Relaxed surfaces of ScZr2N3 (P-3m1)

Miller indices refer to the conventional cell with roughly a = 3.2 Å, c = 7.9 Å. A slab's termination, or an adsorbate's site, needn't be the most stable one. Unless it was free, the lattice is the bulk crystal's, which may come from another functional.

A (01-12) slab (12 N, 4 Sc and 8 Zr atoms), relaxed in r2SCAN:
24
Lattice="3.2225 0 0 0 9.666 0 0 0 21.8522" pbc="T T F"
N 0 0.022 7.532
N 0 3.216 7.46
N 0 6.447 7.532
Zr 1.611 1.602 7.629
Zr 1.611 4.835 7.608
Sc 1.611 8.08 7.603
N 1.611 1.587 9.74
N 1.611 4.847 9.691
N 1.611 8.085 9.711
Zr 0 3.225 9.824
Sc 0 9.645 9.839
Zr 0 6.482 9.852
Sc 1.611 1.633 12.014
Zr 1.611 4.795 12
Zr 1.611 8.052 12.028
N 0 0.024 12.113
N 0 3.192 12.141
N 0 6.43 12.161
Zr 0 0.009 14.223
Sc 0 3.198 14.249
Zr 0 6.442 14.244
N 1.611 1.59 14.32
N 1.611 4.83 14.32
N 1.611 8.061 14.392

A (01-12) slab with H added as an adsorbate (1 H, 24 N, 8 Sc and 16 Zr atoms), relaxed in r2SCAN with the first 24 atoms held:
49
Lattice="6.445 0 0 0 9.666 0 0 0 21.8522" pbc="T T F"
N 0 3.216 6.21
N 3.222 3.216 6.21
N 0 0.022 6.282
N 3.222 0.022 6.282
N 0 6.447 6.282
N 3.222 6.447 6.282
Zr 1.611 1.602 6.379
Zr 4.834 1.602 6.379
Zr 1.611 4.835 6.358
Zr 4.834 4.835 6.358
Sc 1.611 8.08 6.353
Sc 4.834 8.08 6.353
N 1.611 4.847 8.441
N 4.834 4.847 8.441
N 1.611 1.587 8.49
N 4.834 1.587 8.49
N 1.611 8.085 8.461
N 4.834 8.085 8.461
Zr 0 3.225 8.574
Zr 3.222 3.225 8.574
Zr 0 6.482 8.602
Zr 3.222 6.482 8.602
Sc 0 9.645 8.589
Sc 3.222 9.645 8.589
Sc 1.61 1.634 10.765
Sc 4.835 1.634 10.765
Zr 1.595 4.82 10.77
Zr 4.85 4.82 10.77
Zr 1.595 8.033 10.78
Zr 4.85 8.033 10.78
N 0 0.015 10.876
N 3.222 0.01 10.878
N 0 3.2 10.898
N 3.222 3.206 10.89
N 0 6.44 10.919
N 3.222 6.435 10.941
Zr 0 0.009 12.987
Zr 3.222 0.02 12.974
Sc 0 3.2 13.014
Sc 3.222 3.206 12.999
N 1.618 4.827 13.047
N 4.827 4.827 13.047
Zr 3.222 6.434 13.026
N 1.611 1.584 13.065
N 4.834 1.584 13.065
N 1.619 8.072 13.093
N 4.826 8.072 13.093
Zr 0 6.421 13.227
H 0 6.472 15.173

A (01-12) slab with H added as an adsorbate (1 H, 24 N, 8 Sc and 16 Zr atoms), relaxed in r2SCAN with the first 24 atoms held:
49
Lattice="6.445 0 0 0 9.666 0 0 0 21.8522" pbc="T T F"
N 0 3.216 6.21
N 3.222 3.216 6.21
N 0 0.022 6.282
N 3.222 0.022 6.282
N 0 6.447 6.282
N 3.222 6.447 6.282
Zr 1.611 1.602 6.379
Zr 4.834 1.602 6.379
Zr 1.611 4.835 6.358
Zr 4.834 4.835 6.358
Sc 1.611 8.08 6.353
Sc 4.834 8.08 6.353
N 1.611 4.847 8.441
N 4.834 4.847 8.441
N 1.611 1.587 8.49
N 4.834 1.587 8.49
N 1.611 8.085 8.461
N 4.834 8.085 8.461
Zr 0 3.225 8.574
Zr 3.222 3.225 8.574
Zr 0 6.482 8.602
Zr 3.222 6.482 8.602
Sc 0 9.645 8.589
Sc 3.222 9.645 8.589
Sc 1.611 1.636 10.756
Sc 4.834 1.634 10.753
Zr 1.611 4.831 10.777
Zr 4.834 4.803 10.769
Zr 1.611 8.023 10.784
Zr 4.834 8.041 10.777
N 0 0.015 10.867
N 3.223 0.015 10.867
N 0.006 3.201 10.883
N 3.216 3.201 10.883
N 0.002 6.437 10.989
N 3.22 6.437 10.989
Zr 0.002 0.023 12.967
Zr 3.221 0.023 12.967
Sc 3.226 3.201 12.992
Sc 6.441 3.201 12.992
N 4.834 4.741 12.953
N 4.834 8.156 12.988
N 1.611 1.586 13.054
N 4.834 1.584 13.059
N 1.611 4.838 13.103
Zr 3.278 6.426 13.147
Zr 6.39 6.426 13.147
N 1.611 8.063 13.156
H 4.834 6.447 14.724

A (01-12) slab with Cl added as an adsorbate (1 Cl, 24 N, 8 Sc and 16 Zr atoms), relaxed in r2SCAN with the first 24 atoms held:
49
Lattice="6.445 0 0 0 9.666 0 0 0 21.8522" pbc="T T F"
N 0 3.216 6.21
N 3.222 3.216 6.21
N 0 0.022 6.282
N 3.222 0.022 6.282
N 0 6.447 6.282
N 3.222 6.447 6.282
Zr 1.611 1.602 6.379
Zr 4.834 1.602 6.379
Zr 1.611 4.835 6.358
Zr 4.834 4.835 6.358
Sc 1.611 8.08 6.353
Sc 4.834 8.08 6.353
N 1.611 4.847 8.441
N 4.834 4.847 8.441
N 1.611 1.587 8.49
N 4.834 1.587 8.49
N 1.611 8.085 8.461
N 4.834 8.085 8.461
Zr 0 3.225 8.574
Zr 3.222 3.225 8.574
Zr 0 6.482 8.602
Zr 3.222 6.482 8.602
Sc 0 9.645 8.589
Sc 3.222 9.645 8.589
Sc 1.612 1.636 10.765
Sc 4.832 1.636 10.765
Zr 1.624 4.818 10.769
Zr 4.821 4.818 10.769
Zr 1.624 8.04 10.776
Zr 4.821 8.04 10.776
N 0 0.014 10.88
N 3.222 0.019 10.877
N 0 3.209 10.889
N 3.222 3.203 10.898
N 0 6.439 10.939
N 3.222 6.442 10.953
Zr 0 0.024 12.978
Zr 3.222 0.016 12.986
Sc 0 3.212 13.001
Sc 3.222 3.207 13.015
N 1.6 4.827 13.029
N 4.845 4.827 13.029
Zr 0 6.437 13.024
N 1.611 1.588 13.061
N 4.834 1.588 13.061
N 1.603 8.079 13.079
N 4.842 8.079 13.079
Zr 3.222 6.428 13.214
Cl 3.222 6.429 15.693

A (01-12) slab with Cl added as an adsorbate (1 Cl, 24 N, 8 Sc and 16 Zr atoms), relaxed in r2SCAN with the first 24 atoms held:
49
Lattice="6.445 0 0 0 9.666 0 0 0 21.8522" pbc="T T F"
N 0 3.216 6.21
N 3.222 3.216 6.21
N 0 0.022 6.282
N 3.222 0.022 6.282
N 0 6.447 6.282
N 3.222 6.447 6.282
Zr 1.611 1.602 6.379
Zr 4.834 1.602 6.379
Zr 1.611 4.835 6.358
Zr 4.834 4.835 6.358
Sc 1.611 8.08 6.353
Sc 4.834 8.08 6.353
N 1.611 4.847 8.441
N 4.834 4.847 8.441
N 1.611 1.587 8.49
N 4.834 1.587 8.49
N 1.611 8.085 8.461
N 4.834 8.085 8.461
Zr 0 3.225 8.574
Zr 3.222 3.225 8.574
Zr 0 6.482 8.602
Zr 3.222 6.482 8.602
Sc 0 9.645 8.589
Sc 3.222 9.645 8.589
Sc 1.611 1.636 10.761
Sc 4.834 1.635 10.756
Zr 1.611 4.827 10.775
Zr 4.834 4.808 10.768
Zr 1.611 8.029 10.784
Zr 4.834 8.043 10.771
N 0.001 0.015 10.872
N 3.222 0.015 10.872
N 0.006 3.204 10.887
N 3.217 3.204 10.887
N 0.003 6.438 10.979
N 3.22 6.438 10.979
Zr 0 0.022 12.974
Zr 3.223 0.022 12.974
Sc 3.228 3.205 12.999
Sc 6.44 3.205 12.999
N 4.834 4.773 12.951
N 4.834 8.128 12.99
N 1.611 1.587 13.053
N 4.834 1.585 13.058
N 1.611 4.84 13.086
Zr 3.25 6.431 13.136
Zr 6.417 6.431 13.136
N 1.611 8.064 13.142
Cl 4.834 6.438 15.446

A (01-12) slab (24 N, 8 Sc and 16 Zr atoms), relaxed in HSE06+D4 with the first 24 atoms held:
48
Lattice="6.445 0 0 0 9.666 0 0 0 21.8522" pbc="T T F"
N 0 3.216 6.21
N 3.222 3.216 6.21
N 0 0.022 6.282
N 3.222 0.022 6.282
N 0 6.447 6.282
N 3.222 6.447 6.282
Zr 1.611 1.602 6.379
Zr 4.834 1.602 6.379
Zr 1.611 4.835 6.358
Zr 4.834 4.835 6.358
Sc 1.611 8.08 6.353
Sc 4.834 8.08 6.353
N 1.611 4.847 8.441
N 4.834 4.847 8.441
N 1.611 1.587 8.49
N 4.834 1.587 8.49
N 1.611 8.085 8.461
N 4.834 8.085 8.461
Zr 0 3.225 8.574
Zr 3.222 3.225 8.574
Zr 0 6.482 8.602
Zr 3.222 6.482 8.602
Sc 0 9.645 8.589
Sc 3.222 9.645 8.589
Sc 1.611 1.631 10.735
Sc 4.834 1.631 10.735
Zr 1.611 4.804 10.724
Zr 4.834 4.804 10.724
N 0 0.028 10.811
N 3.222 0.028 10.811
N 0 6.423 10.838
N 3.222 6.423 10.838
Zr 1.611 8.033 10.768
Zr 4.834 8.033 10.768
N 0 3.193 10.852
N 3.222 3.193 10.852
Sc 0 3.2 12.939
Sc 3.222 3.2 12.939
Zr 0 6.457 12.919
Zr 3.222 6.457 12.919
Zr 0 9.654 12.909
Zr 3.222 9.654 12.909
N 1.611 1.579 12.999
N 4.834 1.579 12.999
N 1.611 4.825 13.011
N 4.834 4.825 13.011
N 1.611 8.065 13.104
N 4.834 8.065 13.104

A (01-12) slab with H added as an adsorbate (1 H, 24 N, 8 Sc and 16 Zr atoms), relaxed in HSE06+D4 with the first 24 atoms held:
49
Lattice="6.445 0 0 0 9.666 0 0 0 21.8522" pbc="T T F"
N 0 3.216 6.21
N 3.222 3.216 6.21
N 0 0.022 6.282
N 3.222 0.022 6.282
N 0 6.447 6.282
N 3.222 6.447 6.282
Zr 1.611 1.602 6.379
Zr 4.834 1.602 6.379
Zr 1.611 4.835 6.358
Zr 4.834 4.835 6.358
Sc 1.611 8.08 6.353
Sc 4.834 8.08 6.353
N 1.611 4.847 8.441
N 4.834 4.847 8.441
N 1.611 1.587 8.49
N 4.834 1.587 8.49
N 1.611 8.085 8.461
N 4.834 8.085 8.461
Zr 0 3.225 8.574
Zr 3.222 3.225 8.574
Zr 0 6.482 8.602
Zr 3.222 6.482 8.602
Sc 0 9.645 8.589
Sc 3.222 9.645 8.589
Sc 1.608 1.638 10.733
Sc 4.837 1.638 10.733
Zr 1.596 4.817 10.738
Zr 4.849 4.817 10.738
N 0 0.014 10.823
N 3.222 0.009 10.829
Zr 1.598 8.007 10.759
Zr 4.847 8.007 10.759
N 0 3.191 10.86
N 3.222 3.196 10.851
N 0 6.422 10.865
N 3.222 6.415 10.874
Zr 3.222 0.002 12.911
Sc 3.222 3.203 12.938
Zr 0 9.657 12.918
N 1.611 1.57 12.997
N 4.834 1.57 12.997
Sc 0 3.196 12.954
N 1.624 4.82 12.99
N 4.821 4.82 12.99
Zr 3.222 6.432 12.953
Zr 0 6.425 13.138
N 1.618 8.075 13.052
N 4.827 8.075 13.052
H 0 6.423 15.082

A (01-12) slab with Cl added as an adsorbate (1 Cl, 24 N, 8 Sc and 16 Zr atoms), relaxed in HSE06+D4 with the first 24 atoms held:
49
Lattice="6.445 0 0 0 9.666 0 0 0 21.8522" pbc="T T F"
N 0 3.216 6.21
N 3.222 3.216 6.21
N 0 0.022 6.282
N 3.222 0.022 6.282
N 0 6.447 6.282
N 3.222 6.447 6.282
Zr 1.611 1.602 6.379
Zr 4.834 1.602 6.379
Zr 1.611 4.835 6.358
Zr 4.834 4.835 6.358
Sc 1.611 8.08 6.353
Sc 4.834 8.08 6.353
N 1.611 4.847 8.441
N 4.834 4.847 8.441
N 1.611 1.587 8.49
N 4.834 1.587 8.49
N 1.611 8.085 8.461
N 4.834 8.085 8.461
Zr 0 3.225 8.574
Zr 3.222 3.225 8.574
Zr 0 6.482 8.602
Zr 3.222 6.482 8.602
Sc 0 9.645 8.589
Sc 3.222 9.645 8.589
Sc 1.614 1.638 10.733
Sc 4.831 1.638 10.733
Zr 1.623 4.813 10.735
Zr 4.822 4.813 10.735
N 0 0.008 10.832
N 3.222 0.014 10.825
Zr 1.62 8.013 10.754
Zr 4.825 8.013 10.754
N 0 3.196 10.852
N 3.222 3.191 10.86
N 0 6.417 10.874
N 3.222 6.424 10.897
Zr 0 0.004 12.914
Sc 0 3.205 12.941
Zr 0 6.433 12.949
Zr 3.222 9.656 12.917
N 1.611 1.57 12.994
N 4.834 1.57 12.994
Sc 3.222 3.195 12.954
N 1.598 4.819 12.975
N 4.847 4.819 12.975
N 1.605 8.074 13.034
N 4.84 8.074 13.034
Zr 3.222 6.42 13.126
Cl 3.222 6.392 15.599
